Relaxed structures: Fm-3m CoSi2(111) on I4/mmm Ca4P2O(001)

5 cells of CoSi2(111) on 3 of Ca4P2O(001), with [1-21] along [1-10]; the film is strained by +1.4% and −2.5% in the plane and +0.7% along its normal. The learned potential PET-MAD placed the film on the substrate, for up to three pairs of terminations. DFT then relaxed up to 6 Å on each side of the interface, with the rest of the substrate held and the rest of the film rigid, and the same atoms of each slab alone.

The interface (36 Ca, 20 Co, 9 O, 18 P and 40 Si atoms), relaxed in r2SCAN+rVV10:
123
Lattice="4.4829 4.4829 0 -8.9659 4.4829 0 0 0 46.08" pbc="T T F"
Ca 0.002 0.005 6.69
Ca -4.48 4.488 6.69
Ca 0.002 4.488 6.69
P -2.247 2.239 7.139
P 2.236 2.239 7.139
P -2.247 6.722 7.139
Ca -0.003 2.241 9.203
Ca -6.727 4.482 9.2
O -4.484 4.481 9.159
Ca -2.244 4.482 9.2
O -0.001 4.481 9.159
Ca 2.239 4.482 9.2
O 4.482 4.481 9.159
Ca -4.486 6.724 9.203
Ca -0.003 6.724 9.203
P -2.241 2.241 11.26
P 2.242 2.242 11.26
P -2.242 6.724 11.26
Ca 0 0 11.819
Ca -4.483 4.483 11.819
Ca 0 4.483 11.819
Ca -2.241 2.241 14.123
Ca 2.242 2.242 14.123
Ca -2.242 6.724 14.123
P 0 0 14.682
P -4.483 4.483 14.682
P 0 4.483 14.682
Ca -4.483 2.241 16.723
O -2.241 2.241 16.723
Ca 0 2.241 16.723
O 2.242 2.242 16.723
Ca -6.724 4.483 16.723
Ca -2.241 4.483 16.723
Ca 2.241 4.483 16.723
Ca -4.483 6.724 16.723
O -2.242 6.724 16.723
P 0 0 18.764
P -4.483 4.483 18.764
P 0 4.483 18.764
Ca -2.241 2.241 19.323
Ca 2.242 2.242 19.323
Ca -2.242 6.724 19.323
Ca 0 0 21.627
Ca -4.483 4.483 21.627
Ca 0 4.483 21.627
P -2.241 2.241 22.186
P 2.242 2.242 22.186
P -2.242 6.724 22.186
O 0.003 0.001 23.994
Ca -0.009 2.229 24.128
Ca -6.735 4.473 24.129
Ca 2.26 4.483 24.123
Ca -4.481 6.742 24.123
O -4.485 4.479 24.219
O -0.004 4.479 24.221
Ca -2.245 4.463 24.34
Ca -0.02 6.72 24.338
P 2.203 2.202 26.109
P -2.129 2.03 26.247
P -2.448 6.833 26.246
Ca 0.408 4.3 26.789
Ca -8.792 4.651 26.821
Ca -4.665 4.896 26.794
Si -1.883 1.297 28.588
Si -6.917 6.522 28.602
Si -3.179 7.089 28.594
Si -4.4 3.596 29.202
Si -0.872 4.545 29.211
Co 3.6 3.607 29.408
Co -0.106 2.424 29.519
Co -6.514 4.372 29.52
Co -2.936 5.131 29.68
Co 0.655 6.015 29.684
Si 1.458 3.968 30.276
Si -4.984 5.941 30.276
Si -2.252 3.008 30.412
Si -1.465 6.707 30.411
Si -8.438 4.989 30.495
Si 3.454 3.453 31.802
Si -0.151 2.519 31.867
Si -6.438 4.333 31.866
Si -2.866 5.201 31.945
Si 0.72 6.092 31.948
Co 1.379 4.012 32.626
Co -4.943 5.86 32.626
Co -2.225 3.119 32.684
Co -8.5 4.941 32.71
Co -1.356 6.738 32.684
Si -1.611 1.048 33.444
Si -4.315 3.774 33.439
Si -0.705 4.643 33.438
Si -6.983 6.457 33.449
Si -3.425 7.35 33.445
Si 0.474 0.473 34.963
Si -2.216 3.163 34.963
Si 1.371 4.06 34.963
Si -4.906 5.853 34.963
Si -1.319 6.749 34.963
Co -1.598 1.091 35.748
Co 1.988 1.988 35.748
Co -4.288 3.781 35.748
Co -0.701 4.677 35.748
Co -3.391 7.367 35.748
Si -0.085 2.603 36.536
Si -6.361 4.397 36.536
Si -2.774 5.293 36.536
Si 0.812 6.19 36.536
Si -5.464 7.983 36.536
Si -1.6 1.088 38.044
Si -4.29 3.777 38.044
Si -0.703 4.674 38.044
Si -6.979 6.467 38.044
Si -3.393 7.364 38.044
Co -0.091 2.595 38.838
Co -6.367 4.388 38.838
Co -2.781 5.285 38.838
Co 0.805 6.182 38.838
Co -5.471 7.975 38.838
Si 0.522 0.522 39.468
Si -2.167 3.211 39.468
Si 1.419 4.108 39.468
Si -4.857 5.901 39.468
Si -1.271 6.798 39.468

The strained slab of Fm-3m CoSi2(111) alone (20 Co and 40 Si atoms), relaxed in r2SCAN+rVV10:
60
Lattice="4.4829 4.4829 0 -8.9659 4.4829 0 0 0 24" pbc="T T F"
Si -1.683 0.975 6.701
Si -4.372 3.664 6.701
Si -0.786 4.561 6.701
Si -7.062 6.354 6.701
Si -3.475 7.25 6.701
Co -0.167 2.486 7.386
Co -6.443 4.279 7.386
Co -2.857 5.176 7.386
Co 0.729 6.072 7.386
Co -5.547 7.866 7.386
Si -2.24 3.104 8.17
Si 1.346 4.001 8.17
Si -8.516 4.898 8.17
Si -4.93 5.794 8.17
Si -1.344 6.691 8.17
Si -0.172 2.493 9.673
Si -6.448 4.286 9.673
Si -2.862 5.183 9.673
Si 0.724 6.079 9.673
Si -5.552 7.872 9.673
Co -2.244 3.109 10.467
Co 1.342 4.005 10.467
Co -8.52 4.902 10.467
Co -4.934 5.799 10.467
Co -1.347 6.695 10.467
Si -1.624 1.037 11.228
Si -4.314 3.727 11.229
Si -0.728 4.624 11.228
Si -7.004 6.417 11.229
Si -3.418 7.314 11.229
Si -2.223 3.142 12.755
Si 1.364 4.038 12.755
Si -8.499 4.935 12.755
Si -4.912 5.832 12.755
Si -1.326 6.728 12.755
Co -1.605 1.07 13.54
Co -4.295 3.76 13.54
Co -0.708 4.656 13.54
Co -6.984 6.449 13.54
Co -3.398 7.346 13.54
Si -0.091 2.582 14.328
Si -6.367 4.375 14.328
Si -2.781 5.272 14.328
Si 0.805 6.169 14.328
Si -5.471 7.962 14.328
Si -1.607 1.066 15.836
Si -4.296 3.756 15.836
Si -0.71 4.653 15.836
Si -6.986 6.446 15.836
Si -3.4 7.343 15.836
Co -0.098 2.574 16.63
Co -6.374 4.367 16.63
Co -2.788 5.264 16.63
Co 0.799 6.16 16.63
Co -5.478 7.954 16.63
Si -2.174 3.19 17.26
Si 1.412 4.087 17.26
Si -8.45 4.983 17.26
Si -4.864 5.88 17.26
Si -1.278 6.777 17.26
